Relaxed structures: amorphous Si36Al32Ti25P7 oxide

A learned potential made each cell by melting and quenching, and DFT then relaxed it at 0 K.

A cell of the glass, with its volume free (Al12O67P2Si13Ti9), relaxed in r2SCAN+rVV10:
103
Lattice="11.1488 0 0 0 11.1488 0 0 0 11.1488" pbc="T T T"
Ti 1.39 3.398 0.08
O 4.156 6.097 0.106
O 8.556 9.737 0.066
Al 6.848 9.853 0.079
Ti 9.633 2.536 0.19
Ti 6.928 3.882 0.162
Al 2.757 0.072 0.444
O 5.872 8.506 0.361
Si 8.556 6.015 0.537
Si 1.116 8.71 0.487
O 8.781 4.361 0.694
O 6.92 5.897 0.666
Al 5.424 6.966 0.947
O 2 9.878 1.138
O 5.687 3.296 1.303
O 11.088 3.316 1.274
O 6.677 11.019 1.435
O 3.93 0.848 1.594
O 0.442 7.741 1.576
O 9.402 1.313 1.724
O 9.066 6.968 1.706
Ti 3.993 2.774 1.783
O 2.291 3.485 1.878
Al 5.198 10.977 2.406
Si 10.482 7.08 2.502
O 4.929 6.984 2.636
Al 7.819 0.525 2.667
Ti 0.766 4.097 2.939
O 10.836 5.542 2.855
O 4.663 9.554 3.118
Si 10.213 1.444 3.214
O 6.118 0.994 3.493
O 4.304 2.847 3.59
Si 4.216 8.065 3.565
O 10.756 11.133 3.56
O 0.027 2.62 3.748
O 10.262 8.02 3.791
O 8.242 10.366 3.785
O 8.726 1.77 3.876
O 2.636 8.014 3.914
O 1.879 4.847 4.147
Si 5.388 2.081 4.499
Ti 10.067 9.644 4.506
O 6.642 3.055 4.976
O 4.597 7.708 5.29
Al 7.544 10.407 5.439
Al 8.166 2.104 5.475
O 5.87 10.084 5.533
O 6.978 6.12 5.597
O 4.702 1.274 5.723
Si 1.589 5.058 5.714
Al 2.804 8.157 5.664
O 0.266 9.747 5.736
O 3.263 10.048 5.707
Al 7.221 4.477 5.945
O 8.819 9.291 5.933
O 11.122 4.903 6.045
O 8.826 3.629 6.125
Si 4.612 10.827 6.133
O 1.885 0.965 6.179
O 2.016 6.538 6.236
O 7.83 0.717 6.315
O 2.348 3.897 6.495
Ti 5.958 7.262 6.526
Ti 1.551 10.451 6.747
Al 1.64 2.432 6.996
Si 10.24 3.937 7.005
O 11.039 2.564 7.308
O 2.198 8.668 7.327
O 6.403 3.932 7.371
O 6.788 8.512 7.417
Al 8.564 8.643 7.556
O 8.888 6.965 7.707
O 4.581 10.752 7.812
O 5.379 6.114 7.927
Al 1.706 7.11 7.967
O 9.747 4.649 8.359
P 5.569 4.684 8.383
O 0.948 10.991 8.445
O 4.206 3.984 8.511
O 2.25 2.272 8.696
O 0.176 6.782 8.652
O 9.345 9.637 8.709
Si 9.833 6.245 8.762
O 2.893 6.285 8.886
O 4.897 1.614 9.176
P 4.877 0.046 9.252
Si 3.673 2.696 9.34
Ti 0.504 1.161 9.513
O 6.259 4.537 9.722
O 6.198 10.711 9.762
O 11.004 2.936 10.075
O 10.047 0.582 10.243
Si 9.736 10.051 10.199
O 3.713 10.816 10.152
O 9.209 6.404 10.272
Si 2.779 6.326 10.478
O 11.123 9.368 10.691
O 7.879 2.406 10.803
O 2.098 7.767 10.779
O 3.428 2.981 10.903
O 1.689 5.109 10.887
O 1.53 1.233 11.059

A cell of the glass, with its volume free (Al11O66P3Si12Ti9), relaxed in r2SCAN+rVV10:
101
Lattice="10.8449 0 0 0 10.8449 0 0 0 10.8449" pbc="T T T"
O 10.636 4.723 0.014
O 9.432 1.73 0.116
O 5.802 4.107 0.215
Al 3.773 7.671 0.188
P 6.762 8.879 0.208
O 0.546 10.697 0.246
O 6.651 10.404 0.343
O 2.521 4.381 0.367
Si 1.049 3.771 0.495
O 0.443 8.042 1.066
Al 9.283 5.459 1.259
O 7.363 5.474 1.434
O 7.184 8.227 1.537
O 7.19 2.021 1.606
Si 8.86 2.109 1.562
Al 6.295 0.499 1.764
O 8.887 3.711 1.817
O 3.252 7.327 1.769
O 4.672 0.787 2.125
O 0.745 3.537 2.054
Ti 6.787 3.92 2.145
O 9.818 6.528 2.497
Si 10.657 7.913 2.527
O 9.432 1.053 2.623
O 4.858 3.744 2.655
O 9.733 9.24 2.899
O 2.661 10.075 2.877
O 7.276 10.405 2.962
O 2.453 1.864 3.135
Si 3.481 0.595 3.195
Ti 3.171 8.357 3.197
Al 6.682 8.67 3.188
Si 1.512 3.138 3.415
O 4.968 8.59 3.401
Si 8.923 10.545 3.393
O 1.099 7.798 3.569
O 2.662 4.408 3.694
O 7.103 3.786 3.946
P 4.175 4.247 3.894
O 4.812 5.616 4.256
O 0.463 3.149 4.566
O 7.463 8.22 4.649
O 4.122 0.544 4.679
O 8.862 10.835 4.94
O 3.105 7.439 4.95
O 4.363 3.346 5.162
O 8.049 5.733 5.329
Si 7.595 4.201 5.439
Ti 1.046 7.029 5.372
Si 4.391 6.653 5.493
O 10.21 7.8 5.458
Al 4.895 1.639 5.698
O 0.119 5.474 5.85
O 6.595 1.624 5.962
Al 7.644 0.258 6.107
O 8.754 3.339 6.187
O 5.636 7.334 6.247
Si 6.985 8.31 6.186
Ti 9.381 6.476 6.304
O 0.125 1.548 6.521
Ti 0.342 3.498 6.464
O 6.619 9.812 6.591
O 6.49 4.058 6.703
O 3.871 5.661 6.671
O 2.051 3.655 6.768
Al 3.733 3.831 6.978
O 1.417 7.656 6.977
O 10.277 10.058 7.047
O 4.167 2.011 7.289
O 8.114 7.774 7.271
P 10.167 0.679 7.417
O 8.63 1.009 7.446
Ti 7.488 2.795 7.645
Al 0.629 8.987 7.738
O 1.977 10.014 8.126
O 10.579 3.699 8.169
O 9.739 6.238 8.165
O 4.048 8.157 8.251
Ti 4.595 6.406 8.411
O 4.322 4.366 8.569
O 6.294 1.848 8.697
Si 4.718 1.437 8.764
Si 3.307 9.495 8.825
O 10.601 0.842 8.864
O 4.389 10.704 8.924
O 6.341 6.246 8.974
Al 8.966 7.63 9.047
O 8.067 3.992 9.148
Al 9.781 4.806 9.215
O 10.607 8.525 9.247
O 3.996 2.237 9.979
O 7.766 8.588 9.953
O 3.879 6.207 10.072
Ti 7.086 5.205 10.201
Ti 4.07 4.019 10.347
O 2.662 8.886 10.283
Si 0.02 1.17 10.413
O 8.761 6.145 10.399
O 1.061 2.387 10.524
Al 0.818 9.067 10.631
O 5.363 8.347 10.738

A cell of the glass, with its volume free (Al12O67P2Si13Ti9), relaxed in r2SCAN+rVV10:
103
Lattice="10.8803 0 0 0 10.8803 0 0 0 10.8803" pbc="T T T"
O 7.189 10.047 0.118
O 10.116 5.948 0.192
O 7.661 4.713 0.325
O 5.261 0.898 0.538
Si 5.647 10.254 0.53
O 6.879 7.278 0.59
Al 5.184 7.672 0.576
O 1.57 6.83 0.661
O 9.244 3.027 1.143
O 3.347 5.002 1.167
Ti 0.911 5.373 1.46
O 1.926 1.801 1.599
O 10.635 8.395 1.678
O 5.336 9.359 1.853
O 4.519 7.08 2.175
Si 4.235 5.482 2.446
O 5.635 4.714 2.504
Al 9.432 3.715 2.748
O 1.583 4.075 2.7
O 10.26 5.296 2.695
Si 1.373 2.52 2.94
Si 0.02 9.402 2.882
O 9.816 10.589 2.897
O 1.528 9.987 3.036
O 10.612 2.393 3.286
Al 5.009 8.463 3.309
O 1.404 6.635 3.434
O 6.052 2.424 3.627
O 8.009 4.192 3.55
Si 6.462 3.991 3.698
O 3.589 5.385 3.929
O 4.622 0.237 4.149
Al 9.804 0.962 4.058
O 2.125 1.7 4.091
O 6.419 8.026 4.144
Ti 2.824 10.551 4.245
Ti 10.582 6.274 4.285
O 10.677 8.539 4.342
O 3.529 8.557 4.325
O 8.818 6.735 4.482
Si 5.317 1.559 4.783
O 8.536 1.824 4.788
Ti 2.581 6.954 4.785
Si 7.679 7.723 5.047
O 5.862 4.644 5.14
O 4.172 2.597 5.356
O 10.654 4.812 5.371
Al 3.966 4.422 5.453
O 10.391 10.87 5.5
O 8.425 9.079 5.565
Si 10.039 9.269 5.694
O 2.381 0.076 5.837
Al 2.414 1.992 5.876
O 2.249 3.927 5.876
O 6.345 1.235 6.002
O 1.259 6.98 6.002
Si 7.83 1.885 6.242
O 0.511 2.333 6.235
O 3.662 6.047 6.272
Si 0.703 3.979 6.432
O 7.148 6.935 6.409
O 7.663 3.462 6.738
Ti 6.828 5.014 6.868
Al 10.471 1.031 6.989
O 10.622 8.748 7.075
O 8.794 1.229 7.328
O 2.989 2.003 7.554
Al 0.963 7.643 7.688
O 5.364 4.955 7.773
O 0.475 4.36 7.938
Al 6.865 7.667 8.02
Ti 3.905 6.26 8.092
O 5.12 7.812 8.057
O 0.579 0.364 8.195
O 2.677 7.852 8.268
O 3.671 10.583 8.306
O 7.431 9.177 8.528
P 3.709 1.203 8.589
O 5.161 1.627 8.772
O 7.567 6.256 8.824
Al 3.986 8.971 8.787
O 0.294 6.73 9.02
O 3.059 5.001 9.166
Al 10.843 4.991 9.504
O 9.408 3.844 9.629
O 9.315 10.647 9.64
Si 0.033 10.75 9.607
O 2.957 1.494 9.919
Si 8.226 9.518 9.874
O 0.732 9.348 10.043
Al 5.739 2.199 10.348
O 7.482 2.395 10.338
O 4.62 6.457 10.293
O 9.059 8.168 10.331
O 4.741 9.159 10.428
Si 4.005 4.958 10.513
O 0.257 1.132 10.622
O 4.95 3.703 10.571
Ti 8.127 6.43 10.593
Ti 1.563 2.271 10.818
P 8.465 3.47 10.77
O 1.007 4.1 10.812
Ti 0.107 7.768 10.827

A cell of the glass, with its volume free (Al11O66P3Si12Ti9), relaxed in r2SCAN+rVV10:
101
Lattice="10.9259 0 0 0 10.9259 0 0 0 10.9259" pbc="T T T"
Ti 7.941 9.059 0.071
Si 0.758 3.171 0.335
O 1.492 10.093 0.258
O 1.7 5.678 0.356
O 4.233 2.883 0.604
O 6.42 7.954 0.594
O 9.656 10.126 0.558
O 4.208 9.593 0.676
O 0.369 1.604 0.801
Si 8.217 1.805 1.295
O 6.74 2.404 1.418
O 4.373 6.748 1.355
O 10.037 6.336 1.718
O 0.884 3.722 1.878
Ti 0.845 5.774 1.861
Ti 5.113 2.357 2.077
O 9.24 2.711 2.127
O 8.576 8.587 2.105
O 8.136 0.396 2.301
Al 9.607 10.031 2.323
Al 4.396 9.945 2.445
O 1.684 7.365 2.524
O 4.75 0.704 2.605
Al 10.858 2.285 2.582
O 7.424 6.337 2.609
Ti 5.723 7.06 2.574
Si 8.879 7.059 2.66
O 2.7 9.66 2.749
O 0.215 9.35 2.86
P 1.565 8.738 3.138
O 5.447 8.721 3.107
O 5.354 3.544 3.514
O 10.217 0.758 3.583
O 3.04 4.194 3.765
Al 8.443 1.008 3.959
O 0.776 5.288 4.007
O 4.879 5.95 3.962
O 0.772 2.631 4.14
O 9.49 7.181 4.134
P 4.49 4.524 4.297
O 7.899 2.583 4.5
Si 1.6 3.996 4.57
O 1.77 8.594 4.695
O 1.75 0.314 4.861
O 9.405 4.544 5.018
Al 10.394 6.015 4.993
Al 0.248 1.129 5.142
O 8.285 10.804 5.247
P 8.739 3.308 5.546
Si 2.344 9.93 5.493
O 3.969 10.137 5.533
O 4.538 4.236 5.785
O 9.792 2.253 6.011
O 1.891 3.792 6.119
O 6.094 0.704 6.232
O 0.167 6.515 6.449
Si 4.573 0.352 6.6
Si 7.445 10.82 6.605
O 10.899 0.241 6.662
O 7.85 3.707 6.724
O 3.686 1.652 6.779
Al 3.411 3.375 6.886
O 9.559 8.983 7.139
O 2.046 9.465 7.069
O 3.886 7.059 7.232
O 7.089 9.355 7.211
O 7.947 6.825 7.268
Al 9.959 1.228 7.789
Si 8.216 8.324 7.787
O 8.166 0.734 7.902
Ti 7.641 5.137 7.908
Ti 3.744 8.784 7.94
Ti 0.187 9.513 7.853
O 4.625 10.339 7.939
Si 0.349 6.341 8.02
O 5.871 5.291 8.054
Si 4.794 6.41 8.424
O 9.936 5.438 8.495
O 1.607 5.52 8.494
O 10.204 2.731 8.567
O 3.651 3.709 8.6
O 0.406 7.882 8.646
O 5.404 7.846 8.982
O 10.693 0.002 9.065
Si 9.693 4.029 9.331
O 5.768 1.841 9.369
O 8.066 4.211 9.419
O 8.39 8.294 9.417
Al 7.286 1.006 9.548
O 3.092 8.795 9.638
Ti 4.099 2.288 9.806
Al 2.554 4.924 9.793
O 4.005 6.035 9.813
O 3.275 0.636 9.97
O 2.007 3.252 10.296
O 7.021 10.391 10.382
Si 2.971 10.134 10.628
O 8.522 1.604 10.655
Al 0.067 0.061 10.798
O 10.414 4.032 10.756
Ti 4.725 7.776 10.857

A cell of the glass, with its volume free (Al10O64P2Si13Ti9), relaxed in r2SCAN+rVV10:
98
Lattice="10.7404 0 0 0 10.7404 0 0 0 10.7404" pbc="T T T"
O 8.665 1.697 0.224
Al 6.792 5.298 0.41
Ti 8.002 8.026 0.379
O 8.099 9.787 0.846
Al 9.336 3.313 0.863
O 1.687 5.859 0.957
O 1.433 9.906 1.031
O 9.408 7.334 1.115
Si 7.951 0.594 1.272
O 7.863 4.21 1.255
O 4.404 8.098 1.269
O 3.35 1.233 1.406
O 6.402 0.893 1.536
O 6.733 6.735 1.53
Al 4.86 0.945 2.26
O 0.841 1.624 2.319
Ti 1.966 0.29 2.422
O 8.845 0.779 2.608
O 9.654 3.418 2.635
Ti 2.076 5.913 2.707
Al 9.794 7.097 2.812
O 2.873 4.243 3.032
Ti 4.431 8.4 2.977
O 4.148 10.23 3.032
Al 8.052 4.099 3.107
Si 6.846 6.311 3.12
O 4.853 2.369 3.343
O 0.485 6.293 3.326
O 6.38 4.8 3.433
O 8.458 6.024 3.358
O 3.112 7.302 3.434
O 9.553 8.687 3.496
Al 0.146 2.612 3.575
O 6.079 7.525 3.904
O 7.529 2.49 4.024
Si 3.492 3.109 3.956
Si 8.515 1.16 4.136
O 1.544 10.307 4.085
O 2.551 1.813 4.345
O 0.838 3.827 4.596
O 9.932 1.661 4.826
Al 5.909 2.719 4.86
O 8.076 10.581 4.924
Ti 9.219 9.096 5.155
Si 2.176 0.472 5.272
O 4.255 3.658 5.289
O 9.147 4.323 5.537
O 5.525 9.221 5.514
O 5.693 1.184 5.646
O 8.008 7.801 5.586
O 0.164 8.195 5.706
Si 6.376 7.87 5.761
Si 0.028 4.325 5.862
O 3.434 10.584 6.001
O 6.578 3.868 6.054
Si 5.024 10.615 6.22
O 0.53 5.802 6.279
O 5.703 6.498 6.259
O 1.157 0.852 6.454
Ti 4.793 4.933 6.638
Si 8.039 3.937 6.709
P 0.37 7.228 6.829
O 9.681 10.128 6.932
Ti 10.334 1.573 6.969
O 3.172 5.615 7.022
O 0.21 3.28 7.092
O 8.453 2.452 7.29
O 1.653 7.56 7.61
O 6.839 8.324 7.618
O 8.081 5.227 7.689
O 9.92 7.24 7.779
O 5.279 10.418 7.81
O 5.032 4.176 8.193
Si 2.606 6.374 8.343
Ti 8.097 6.938 8.282
Si 6.425 9.629 8.608
Ti 9.6 9.968 8.67
O 9.907 1.114 8.76
O 7.645 10.732 8.837
Al 8.16 1.738 9.033
O 1.513 5.487 9.132
O 3.777 6.99 9.228
O 6.986 2.94 9.38
O 8.65 8.481 9.406
O 0.512 9.547 9.476
Si 5.444 3.377 9.568
O 4.5 2.105 9.771
O 1.816 0.865 9.927
O 7.476 6.411 9.923
O 2.996 9.434 9.907
O 5.883 8.94 9.959
P 1.701 10.128 10.248
Al 4.263 8.284 10.267
Al 2.993 2.013 10.581
Si 1.262 4.73 10.558
O 2.256 3.515 10.724
O 10.469 4.204 10.675
O 5.353 4.497 10.733
